Relaxed structures: amorphous Si57Al31Ca12 oxynitride with 17% N

A learned potential made each cell by melting and quenching, and DFT then relaxed it at 0 K.

A cell of the glass, with its volume free (Al12Ca5N10O52Si22), relaxed in r2SCAN+rVV10:
101
Lattice="10.8461 0 0 0 10.8461 0 0 0 10.8461" pbc="T T T"
Al 6.694 3.181 0.229
O 8.346 3.645 0.231
Ca 6.363 6.936 0.566
O 5.797 4.659 0.729
N 3.175 4.042 0.758
O 1.316 8.923 0.851
O 0.889 2.254 1.009
Si 2.471 2.467 0.971
O 1.944 6.408 0.995
O 6.14 10.014 0.981
Al 7.538 0.301 1.088
O 3.782 9.97 1.144
Si 9.402 6.451 1.528
O 6.696 1.828 1.565
O 9.485 2.095 1.787
Si 8.979 3.656 1.759
Si 4.569 4.335 1.791
O 8.766 10.181 1.76
Si 1.287 7.584 1.866
O 8.049 7.326 2.043
N 9.882 4.984 2.136
O 10.553 7.475 2.106
O 5.053 7.986 2.212
Si 5.182 9.613 2.345
Al 2.395 9.876 2.267
O 3.022 2.068 2.458
Al 0.155 1.597 2.631
O 1.091 0.057 2.75
Al 8.245 8.935 2.829
O 4.216 5.588 2.869
N 5.224 3.309 2.993
O 7.861 3.668 2.983
Si 6.703 2.519 3.129
N 2.253 8.156 3.074
Al 3.846 7.308 3.319
O 6.548 9.747 3.374
O 3.996 10.266 3.407
O 0.908 2.936 3.651
Si 2.45 2.565 3.956
O 10.047 1.168 4.116
Al 4.722 4.444 4.303
N 7.268 1.487 4.381
Ca 10.371 4.715 4.422
O 9.123 8.737 4.369
O 2.615 1.202 4.838
Ca 0.347 10.058 4.773
N 3.156 3.801 4.871
O 4.505 7.576 4.912
Si 8.851 1.715 5.022
Al 6.578 10.654 4.995
Si 3.643 10.808 4.96
O 6.011 4.962 5.245
O 5.037 0.254 5.631
O 1.105 5.511 5.637
O 7.981 6.634 5.563
Si 8.323 8.235 5.722
O 2.723 9.7 5.661
O 9.171 3.17 5.829
O 7.13 9.277 5.94
Si 2.4 4.733 6.079
O 9.01 0.538 6.179
Si 6.935 5.643 6.37
Si 4.48 7.101 6.41
O 3.652 5.722 6.559
O 9.294 8.21 7.023
O 5.878 6.703 7.155
O 0.696 9.497 7.161
Al 2.461 9.609 7.384
Si 8.873 3.778 7.475
O 2.309 3.905 7.495
N 7.371 4.515 7.511
O 3.76 8.113 7.545
Si 8.625 0.743 7.719
O 7.006 0.803 7.769
Si 10.24 9.036 8.018
O 2.708 0.334 8.115
O 9.046 2.248 8.238
Ca 4.865 4.372 8.245
N 10.121 4.709 8.157
Al 0.885 3.9 8.485
O 9.402 10.404 8.513
O 0.919 2.225 9.027
Si 6.38 1.123 9.229
Si 3.758 7.635 9.202
Si 1.951 1.01 9.342
N 10.786 8.062 9.319
O 5.124 0.192 9.414
Al 10.332 6.097 9.436
O 2.543 8.78 9.406
O 5.956 2.678 9.559
N 3.628 6.048 9.638
O 1.088 5.06 9.89
O 0.896 10.69 9.947
O 5.044 8.285 9.955
Si 1.057 9.062 10.113
O 7.653 0.845 10.259
Ca 9.967 1.738 10.405
O 2.957 1.523 10.543
Al 4.821 9.9 10.604
Si 2.499 5.388 10.71
O 9.189 6.384 10.75

A cell of the glass, with its volume free (Al13Ca4N11O51Si22), relaxed in r2SCAN+rVV10:
101
Lattice="10.9353 0 0 0 10.9353 0 0 0 10.9353" pbc="T T T"
O 6.537 7.022 0.136
Al 7.57 10.564 0.051
O 4.801 2.745 0.246
Si 3.253 3.619 0.19
Si 1.237 10.38 0.182
O 0.109 9.251 0.517
O 2.742 10.014 0.515
Si 0.96 1.855 0.718
O 10.461 2.725 0.681
Si 10.349 4.404 0.65
O 8.751 4.716 1.016
O 3.716 4.968 1.004
Al 7.833 6.329 1.021
N 8.995 7.721 1.023
N 2.165 2.884 1.365
O 5.073 8.856 1.371
O 0.585 0.491 1.565
Al 3.983 10.2 1.722
O 8.119 10.207 1.701
O 0.352 4.865 1.891
O 4.932 0.676 2.014
Al 5.381 2.3 1.989
O 7.08 2.665 2.206
Ca 8.956 1.381 2.28
Si 8.67 8.782 2.308
Al 7.92 4.126 2.532
Si 1.443 3.879 2.626
Si 4.049 5.028 2.631
O 7.24 5.725 2.655
O 4.927 3.676 3.007
O 4.722 6.426 3.012
O 2.911 10.066 3.079
O 7.571 8.118 3.412
O 9.877 8.904 3.401
O 0.518 2.832 3.5
N 2.581 4.763 3.494
Al 6.253 6.889 3.657
O 8.907 3.442 3.78
Ca 0.585 10.597 3.755
O 9.52 0.58 4.216
Si 10.351 3.483 4.566
Si 3.261 10.227 4.622
O 10.729 4.997 4.812
Al 8.877 8.284 4.769
O 2.538 0.736 5.02
O 4.763 10.058 5.093
Ca 6.233 3.089 5.209
Si 2.747 4.885 5.21
O 2.194 9.09 5.172
O 7.129 1.004 5.329
O 6.165 6.871 5.413
Si 8.637 0.301 5.549
O 4.372 5.008 5.487
O 8.237 9.627 5.621
N 1.942 6.276 5.824
O 10.449 2.644 5.898
O 2.48 3.376 5.85
O 9.632 7.263 5.891
Al 5.726 0.203 6.04
O 4.66 1.694 6.127
Al 0.042 6.149 6.065
Si 2.993 1.833 6.205
Si 2.211 7.883 6.251
Si 5.447 5.818 6.419
O 6.53 4.684 6.8
N 9.357 0.543 7.055
O 0.86 8.268 7.145
O 3.49 8.207 7.205
Si 9.74 2.167 7.31
O 8.391 3.053 7.436
O 6.248 10.306 7.526
N 2.324 1.34 7.641
O 0.039 5.573 7.782
O 4.747 6.163 7.847
Ca 8.879 9.361 7.766
Al 7.514 4.296 8.21
O 10.747 2.641 8.484
Si 3.724 7.242 8.517
Al 2.397 0.009 8.814
Al 1.462 2.358 8.848
O 8.372 5.732 8.774
Si 0.98 8.077 8.772
O 3.915 10.199 8.875
Si 5.422 10.603 8.865
Si 9.92 5.997 8.996
O 5.47 1.274 9.095
N 2.153 6.869 9.081
Al 1.407 5.213 9.252
N 10.289 7.706 9.29
O 1.31 9.603 9.299
O 6.661 3.663 9.589
N 2.434 3.759 9.651
O 4.493 7.841 9.778
Si 6.127 2.291 10.15
O 8.851 9.777 10.075
N 1.394 1 10.234
N 10.756 5.181 10.208
O 6.181 9.734 10.154
Si 9.781 8.561 10.709
O 7.234 1.33 10.897
Si 5.517 8.239 10.916

A cell of the glass, with its volume free (Al11Ca5N11O51Si23), relaxed in r2SCAN+rVV10:
101
Lattice="11.0161 0 0 0 11.0161 0 0 0 11.0161" pbc="T T T"
O 0.23 3.078 0.497
Si 7.881 5.226 0.487
O 3.132 7.348 0.51
O 5.938 2.645 0.636
O 0.374 5.873 0.634
O 8.361 6.764 0.628
O 0.121 9.609 0.692
O 4.478 9.551 0.789
Si 1.833 2.896 0.858
O 2.462 4.352 1.281
Si 4.249 8.026 1.448
Ca 4.465 0.934 1.674
O 2.319 1.625 1.668
O 8.036 9.228 1.67
O 7.836 4.337 1.834
O 5.641 7.28 1.755
Si 8.511 7.726 1.908
Al 6.935 2.858 2.071
O 10.226 7.797 2.195
Si 0.06 6.238 2.254
Si 11 9.393 2.301
Al 8.328 10.741 2.441
N 7.266 1.12 2.739
O 10.004 10.558 2.844
Si 2.414 4.873 2.858
N 1.625 6.429 2.875
O 10.093 5.264 2.955
O 3.708 8.193 2.987
O 7.939 6.968 3.186
O 3.946 4.916 3.3
N 1.249 9.229 3.315
Al 6.181 7.212 3.431
O 1.479 3.804 3.577
Si 2.213 7.888 3.585
N 6.134 3.208 3.705
Si 6.334 1.563 4.147
O 4.915 0.716 4.151
Ca 8.307 4.96 4.167
O 6.465 8.78 4.184
Si 5.078 4.396 4.387
O 5.982 5.793 4.473
Ca 1.365 0.228 4.581
Al 0.992 3.289 5.129
O 10.632 2.112 5.246
O 2.432 7.52 5.167
O 3.224 9.986 5.481
O 6.935 1.31 5.631
O 2.271 2.155 5.602
Si 7.113 9.001 5.621
Al 4.58 0.039 5.777
N 4.415 3.913 5.82
O 8.287 10.126 5.898
O 0.607 4.523 6.269
O 7.623 7.584 6.28
Si 2.904 8.597 6.278
Si 3.549 2.658 6.54
N 5.93 9.888 6.537
O 0.069 10.986 6.585
Si 10.387 1.433 6.701
Si 7.394 0.236 6.8
O 4.251 7.865 6.969
N 4.293 1.259 7.117
O 8.848 1.251 7.312
O 9.229 4.179 7.303
Ca 4.491 5.503 7.414
O 10.377 8.012 7.43
O 1.864 8.929 7.411
Al 0.225 9.479 7.508
Si 10.833 4.125 7.609
O 6.767 5.476 7.697
O 2.831 3.531 7.798
Si 7.448 6.951 7.774
Si 5.285 8.888 7.813
O 0.051 2.425 7.866
N 6.884 0.434 8.424
O 6.407 7.947 8.516
Al 5.037 0.594 8.643
Al 8.114 4.594 8.594
Al 10.528 6.823 8.639
O 8.717 6.505 8.706
N 4.467 9.793 8.873
Si 8.029 1.548 8.971
N 0.146 5.083 8.971
N 7.259 3.044 9.141
O 0.078 10.105 9.169
Si 3.084 3.812 9.356
O 4.682 3.6 9.491
O 2.85 5.386 9.629
Ca 0.24 1.25 9.95
O 0.816 7.668 9.894
O 9.138 1.26 10.053
O 2.301 2.738 10.269
Si 6.09 3.494 10.259
Si 0.852 9.271 10.302
O 4.365 0.711 10.375
Si 3.891 10.148 10.367
O 8.963 4.575 10.468
O 2.284 9.981 10.481
Al 10.69 4.523 10.659
O 6.486 5.056 10.684
Al 1.934 6.418 10.703

A cell of the glass, with its volume free (Al12Ca5N10O52Si22), relaxed in r2SCAN+rVV10:
101
Lattice="10.9621 0 0 0 10.9621 0 0 0 10.9621" pbc="T T T"
N 8.352 10.775 0.284
O 2.52 5.945 0.59
Si 5.307 2.807 0.663
Si 0.988 0.171 0.897
Si 8.219 9.211 0.901
Si 7.756 1.266 1.028
O 5.323 6.063 0.974
Si 10.467 2.89 1.182
O 4.154 1.892 1.292
O 0.703 7.516 1.339
O 0.725 1.779 1.449
O 6.755 8.642 1.502
O 0.022 10.002 1.475
O 9.049 2.221 1.576
O 2.397 0.12 1.731
O 5.951 3.676 1.89
O 0.01 4.206 1.946
Si 2.105 6.825 1.933
Al 2.601 1.893 2.062
N 9.069 8.315 2.081
Ca 4.402 9.768 2.051
Si 5.874 5.223 2.242
Si 10.708 8.581 2.181
O 7.117 0.774 2.436
O 3.192 7.844 2.476
O 7.351 5.794 2.592
Al 7.514 7.594 2.811
N 2.43 3.406 3.092
O 1.625 5.899 3.171
Si 0.984 4.373 3.283
O 4.716 5.239 3.432
O 0.127 8.609 3.748
Al 8.072 0.727 3.884
O 9.673 10.956 3.913
Si 3.769 3.958 4.018
O 6.695 7.551 4.316
Ca 8.556 4.501 4.398
O 4.786 9.36 4.415
O 4.658 2.725 4.501
N 10.865 4.178 4.517
Ca 3.953 7.25 4.539
Si 10.401 9.752 4.707
O 7.868 2.243 4.793
O 7.284 10.447 4.893
O 2.737 0.619 5.127
O 3.166 4.815 5.319
Si 5.757 10.047 5.465
Al 4.09 1.556 5.686
O 9.299 9.052 5.72
O 0.651 10.143 5.656
O 0.576 1.812 5.803
Si 0.074 3.331 5.934
Al 6.744 7.171 5.985
Si 1.476 0.492 6.123
O 7.724 5.719 6.183
N 5.251 0.365 6.371
Si 8.182 2.169 6.403
Si 8.173 9.981 6.441
O 9.464 3.211 6.477
O 5.104 6.773 6.634
O 6.761 8.988 6.602
O 8.576 0.601 6.72
Si 2.752 4.144 6.762
O 3.251 2.592 6.898
O 1.126 4.197 6.916
O 7.106 2.743 7.458
N 1.632 0.196 7.811
Al 7.963 5.379 7.903
Al 5.109 0.105 8.147
N 3.653 4.763 8.052
Si 4.849 5.989 8.069
O 8.747 9.682 8.187
O 8.665 6.981 8.262
O 0.004 2.279 8.427
O 4.339 9.539 8.404
O 6.345 5.546 8.631
O 6.729 0.16 8.845
O 4.922 1.782 8.834
O 9.062 4.362 8.777
Al 3.771 3.073 8.924
Si 9.209 8.283 8.932
Si 1.253 1.378 9.006
Al 1.108 9.802 9
Al 6.717 1.982 9.063
O 10.808 8.454 9.058
Si 9.748 2.988 9.203
O 8.664 1.759 9.31
Al 8.344 0.013 9.417
N 4.284 6.91 9.415
O 2.308 2.443 9.587
O 2.223 8.596 9.635
Si 3.858 8.588 9.602
Ca 1.032 6.716 9.992
N 0.786 0.212 10.206
O 8.458 8.35 10.407
O 4.506 3.869 10.542
Ca 6.314 7.481 10.487
O 10.423 3.361 10.629
Al 4.068 5.614 10.784
N 6.671 2.102 10.946
O 4.59 9.014 10.953

A cell of the glass, with its volume free (Al12Ca4N10O49Si21), relaxed in r2SCAN+rVV10:
96
Lattice="10.5862 0 0 0 10.5862 0 0 0 10.5862" pbc="T T T"
Al 9.12 4.135 0.029
O 5.44 2.211 0.09
O 0.446 0.111 0.197
Ca 6.481 0.218 0.161
O 9.365 5.873 0.197
Si 4.868 7.929 0.318
O 6.425 4.739 0.363
Si 9.53 10.275 0.577
N 1.914 5.412 0.676
Si 2.142 7.048 0.651
Al 3.727 2.255 0.842
N 9.137 8.621 0.929
O 4.849 9.4 1.097
O 4.068 3.923 1.406
O 5.048 6.809 1.427
O 2.038 2.534 1.623
O 9.029 3.391 1.596
Al 5.319 5.117 1.572
O 8.941 0.591 1.875
O 3.591 0.795 2.079
Al 2.365 4.288 2.089
O 2.62 7.601 2.187
Si 9.167 2.158 2.544
O 7.842 6.638 2.458
Si 8.795 7.983 2.482
Si 4.69 10.256 2.456
Al 1.808 1.012 2.578
O 1.036 9.988 2.62
O 6.093 0.385 2.694
O 0.094 1.966 3.222
O 0.915 4.797 3.262
O 6.064 4.933 3.262
N 10.307 7.514 3.27
O 7.855 9.04 3.258
Al 7.65 0.254 3.494
O 8.083 1.978 3.68
Si 7.528 5.646 3.68
Si 3.36 7.835 3.66
O 4.291 9.29 3.69
N 3.27 4.395 3.816
Si 0.691 8.894 3.752
Si 10.573 5.952 4.001
Si 4.664 5.154 4.433
N 9.054 5.204 4.395
N 4.429 6.831 4.438
O 2.022 1.066 4.452
O 2.082 8.466 4.538
Si 0.666 1.893 4.759
Si 1.953 4.578 4.834
O 10.374 9.593 4.906
Ca 6.234 8.385 5.039
O 7.099 6.323 5.164
O 7.829 10.487 5.231
O 1.053 3.291 5.442
N 1.022 5.943 5.398
O 5.279 4.322 5.668
O 10.182 1.305 5.801
Si 9.34 10.448 5.818
Si 8.506 5.808 5.938
O 9.283 7.141 6.441
Ca 2.726 10.503 6.353
O 2.848 4.762 6.514
Si 1.7 5.917 6.966
Al 4.388 3.803 7.073
O 8.398 4.679 7.059
O 3.682 2.097 7.216
O 7.113 8.168 7.251
N 9.26 9.848 7.376
O 8.293 1.993 7.47
Ca 10.32 3.121 7.546
O 2.421 7.243 7.483
Si 8.743 8.244 7.537
O 4.334 8.9 7.689
Al 7.393 3.44 7.805
O 1.354 1.483 8.144
O 0.818 5.312 8.16
Al 8.153 0.468 8.273
N 5.688 3.778 8.342
Al 5.974 8.963 8.305
O 6.476 0.015 8.489
Si 3.037 8.298 8.53
O 2.019 9.567 8.458
Si 2.787 2.202 8.565
O 9.195 7.743 8.983
O 2.756 3.693 9.109
Al 1.51 0.277 9.481
O 7.828 3.32 9.617
Al 1.337 4.593 9.748
O 10.534 3.528 9.789
O 3.04 1.242 9.923
Si 6.166 3.52 9.942
O 6.056 8.23 9.87
O 8.596 0.265 9.975
N 3.355 7.735 10.116
Si 9.772 7.377 10.441
O 0.79 7.703 10.551

A cell of the glass, with its volume free (Al12Ca5N10O50Si21), relaxed in r2SCAN+rVV10:
98
Lattice="10.7232 0 0 0 10.7232 0 0 0 10.7232" pbc="T T T"
N 2.542 0.872 0.133
O 0.931 6.494 0.138
Si 6.522 8.076 0.658
O 6.599 0.654 0.853
O 6.02 6.557 0.912
O 8.108 8.185 0.918
O 3.391 6.363 0.987
Ca 7.234 4.547 1.112
Ca 4.527 0.055 1.203
O 10.676 1.293 1.388
Si 1.882 6.679 1.411
Al 1.672 1.513 1.662
O 4.954 4.42 1.741
Si 4.746 6.037 1.797
O 5.731 8.88 1.919
O 2.093 3.253 2.186
Si 7.269 0.667 2.326
O 1.819 8.094 2.287
N 8.715 10.357 2.322
N 8.189 2.112 2.434
Si 8.695 8.645 2.4
Si 9.611 1.105 2.587
N 1.194 5.823 2.728
O 10.063 7.887 2.716
O 4.425 1.786 2.772
Al 3.898 3.435 2.762
O 10.207 3.646 2.763
O 2.019 0.58 3.119
Si 0.937 4.191 3.066
O 7.902 5.062 3.17
N 4.95 6.783 3.293
Si 0.739 7.371 3.355
Si 5.926 8.133 3.414
O 6.376 0.197 3.582
Al 8.661 3.516 3.601
N 7.632 7.958 3.591
O 10.144 1.224 4.122
Al 5.076 1.131 4.297
N 3.801 4.391 4.306
O 1.197 3.887 4.626
Al 8.085 6.143 4.594
Si 2.411 0.621 4.678
Al 4.783 5.799 4.807
O 0.718 7.565 4.947
O 5.762 8.791 4.923
O 3.88 10.569 4.945
O 9.484 9.569 5.106
O 5.725 2.436 5.189
O 2.875 2.071 5.277
Si 2.665 3.696 5.292
O 9.609 5.421 5.292
Al 7.64 8.972 5.274
Si 10.214 0.303 5.443
N 8.263 3.227 5.429
O 6.456 5.246 5.406
N 1.161 0.057 5.703
Si 6.652 3.549 5.849
O 8.398 7.474 6.001
Al 10.111 8.084 5.956
O 4.413 6.943 6.077
Al 4.378 8.83 6.114
Si 9.389 4.159 6.312
O 7.362 9.97 6.642
O 2.675 8.782 6.668
O 9.459 0.808 6.783
O 2.607 4.327 6.785
O 10.639 3.388 6.952
Si 1.65 9.942 7.097
O 6.13 3.689 7.41
Ca 2.637 6.598 7.398
O 0.252 8.946 7.407
Si 8.209 0.139 7.629
O 8.577 4.768 7.631
Ca 6.177 6.23 7.678
O 4.986 9.248 7.721
Al 1.273 3.895 7.868
N 2.205 0.168 8.417
O 7.273 1.196 8.386
O 0.913 5.507 8.489
Al 6.13 2.473 8.679
O 4.307 6.978 8.859
O 8.952 10.143 8.931
O 4.508 1.931 9.144
O 1.955 2.881 9.064
Si 4.64 8.521 9.109
Al 10.207 8.941 9.081
Si 8.225 4.638 9.197
O 9.796 7.284 9.187
Si 2.901 1.62 9.268
O 7.187 5.76 9.588
Si 10.662 6.03 9.677
O 7.489 3.246 9.787
O 6.011 8.719 10.022
Si 2.135 10.148 9.983
O 9.627 4.797 10.082
O 3.493 9.202 10.127
O 0.75 9.382 10.19
Ca 8.509 1.17 10.454
